Relaxed structures from a DFT study of the etch step (*Ge)(*Si)SiCl2 → the surface without it + SiCl2(g) (SiCl2 leaving; once the site has reacted with 1 Cl2; Ge in place of one of the site's Si neighbours) on Si(100)-(2×1), with one Cl on each dimer atom

They can include metastable forms and reference structures, such as a clean host or a free molecule. Learned potentials proposed many of the starting structures, and made any amorphous part.

A slab (Cl8GeH16Si54), relaxed in r2SCAN+rVV10 with the first 32 atoms held:
79
Lattice="10.8715 0 0 0 10.8715 0 0 0 27.5" pbc="T T F"
H 0.805 0.805 6.004
H 6.24 0.804 6
H 1.913 1.913 6.004
H 7.35 1.914 6
H 3.523 3.523 6.004
H 8.958 3.522 6
H 4.63 4.63 6.004
H 10.068 4.632 6
H 0.804 6.24 6
H 6.241 6.241 6.004
H 1.914 7.35 6
H 7.348 7.348 6.004
H 3.522 8.958 6
H 8.959 8.959 6.004
H 4.632 10.068 6
H 10.066 10.066 6.004
Si 0 0 6.927
Si 5.436 0 6.927
Si 2.718 2.718 6.927
Si 8.154 2.718 6.927
Si 0 5.436 6.927
Si 5.436 5.436 6.927
Si 2.718 8.154 6.927
Si 8.154 8.154 6.927
Si 4.077 1.359 8.286
Si 9.513 1.359 8.286
Si 1.359 4.077 8.286
Si 6.795 4.077 8.286
Si 4.077 6.795 8.286
Si 9.513 6.795 8.286
Si 1.359 9.513 8.286
Si 6.795 9.513 8.286
Si 8.136 0.019 9.643
Si 5.484 2.671 9.626
Si 10.862 2.735 9.641
Si 2.687 5.465 9.636
Si 5.418 8.164 9.639
Si 10.865 8.161 9.632
Si 8.166 5.414 9.663
Si 2.739 10.858 9.664
Si 4.095 4.057 10.856
Si 1.37 1.389 10.962
Si 1.323 6.828 11.033
Si 6.764 6.785 10.957
Si 9.497 9.529 10.955
Si 6.812 1.34 11.089
Si 9.529 4.056 11.07
Si 4.097 9.495 11.071
Si 10.868 0.032 12.275
Si 2.772 2.778 12.253
Si 5.366 5.391 12.256
Si 8.115 8.163 12.27
Si 10.867 5.463 12.433
Si 2.708 8.136 12.441
Si 8.192 2.69 12.482
Si 5.462 10.831 12.482
Si 4.028 1.402 13.683
Si 6.745 4.123 13.682
Ge 1.684 4.328 13.737
Si 3.867 6.496 13.694
Si 9.414 6.833 13.697
Si 1.324 9.592 13.702
Si 9.638 1.334 13.816
Si 6.809 9.381 13.813
Si 2.242 0.533 14.932
Si 7.599 5.915 14.928
Si 5.743 7.491 14.93
Si 10.44 8.577 14.876
Si 0.652 2.376 14.963
Si 5.324 2.827 15.014
Si 8.738 10.274 15.012
Cl 6.478 1.678 16.258
Cl 4.172 3.999 16.27
Cl 0.197 7.947 16.739
Cl 2.78 0.055 16.863
Cl 0.139 2.76 16.921
Cl 8.076 5.398 16.864
Cl 5.323 8 16.882
Cl 8.579 10.426 17.067

A slab (Cl8GeH16Si54), relaxed in r2SCAN+rVV10 with the first 32 atoms held:
79
Lattice="10.8715 0 0 0 10.8715 0 0 0 25" pbc="T T F"
H 0.805 0.805 6.004
H 6.24 0.804 6
H 1.913 1.913 6.004
H 7.35 1.914 6
H 3.523 3.523 6.004
H 8.958 3.522 6
H 4.63 4.63 6.004
H 10.068 4.632 6
H 0.804 6.24 6
H 6.241 6.241 6.004
H 1.914 7.35 6
H 7.348 7.348 6.004
H 3.522 8.958 6
H 8.959 8.959 6.004
H 4.632 10.068 6
H 10.066 10.066 6.004
Si 0 0 6.927
Si 5.436 0 6.927
Si 2.718 2.718 6.927
Si 8.154 2.718 6.927
Si 0 5.436 6.927
Si 5.436 5.436 6.927
Si 2.718 8.154 6.927
Si 8.154 8.154 6.927
Si 4.077 1.359 8.286
Si 9.513 1.359 8.286
Si 1.359 4.077 8.286
Si 6.795 4.077 8.286
Si 4.077 6.795 8.286
Si 9.513 6.795 8.286
Si 1.359 9.513 8.286
Si 6.795 9.513 8.286
Si 8.136 0.019 9.643
Si 5.484 2.671 9.626
Si 10.862 2.735 9.641
Si 2.687 5.465 9.636
Si 5.418 8.164 9.639
Si 10.865 8.161 9.632
Si 8.166 5.414 9.663
Si 2.739 10.858 9.664
Si 4.095 4.057 10.856
Si 1.37 1.389 10.962
Si 1.323 6.828 11.033
Si 6.764 6.785 10.957
Si 9.497 9.529 10.955
Si 6.812 1.34 11.089
Si 9.529 4.056 11.07
Si 4.097 9.495 11.071
Si 10.868 0.032 12.275
Si 2.772 2.778 12.253
Si 5.366 5.391 12.256
Si 8.115 8.163 12.27
Si 10.867 5.463 12.433
Si 2.708 8.136 12.441
Si 8.192 2.69 12.482
Si 5.462 10.831 12.482
Si 4.028 1.402 13.683
Si 6.745 4.123 13.682
Ge 1.684 4.328 13.737
Si 3.867 6.496 13.694
Si 9.414 6.833 13.697
Si 1.323 9.592 13.702
Si 9.638 1.334 13.816
Si 6.809 9.381 13.813
Si 2.242 0.533 14.932
Si 7.599 5.915 14.928
Si 5.743 7.491 14.93
Si 10.44 8.577 14.876
Si 0.652 2.376 14.963
Si 5.324 2.827 15.014
Si 8.738 10.274 15.012
Cl 6.478 1.678 16.258
Cl 4.172 3.999 16.27
Cl 0.197 7.947 16.739
Cl 2.78 0.055 16.863
Cl 0.139 2.76 16.921
Cl 8.076 5.398 16.864
Cl 5.323 8 16.882
Cl 8.579 10.426 17.067
